Relaxed crystal structures

UAsTe (P4/nmm), relaxed in r2SCAN:
{"group": "P4/nmm", "origin": 2, "cell": {"a": 4.148, "c": 9.152}, "sites": [["U", "2c", 0.25, 0.25, 0.2468], ["As", "2a", 0.75, 0.25, 0], ["Te", "2c", 0.25, 0.25, 0.6272]]}

U2GeAsTe2 (P42/mmc), relaxed in r2SCAN:
{"group": "P4_2/mmc", "cell": {"a": 4.13, "c": 18.185}, "sites": [["U", "4i", 0, 0.5, 0.1219], ["Ge", "2a", 0, 0, 0], ["As", "2b", 0.5, 0.5, 0], ["Te", "4i", 0, 0.5, 0.3121]]}
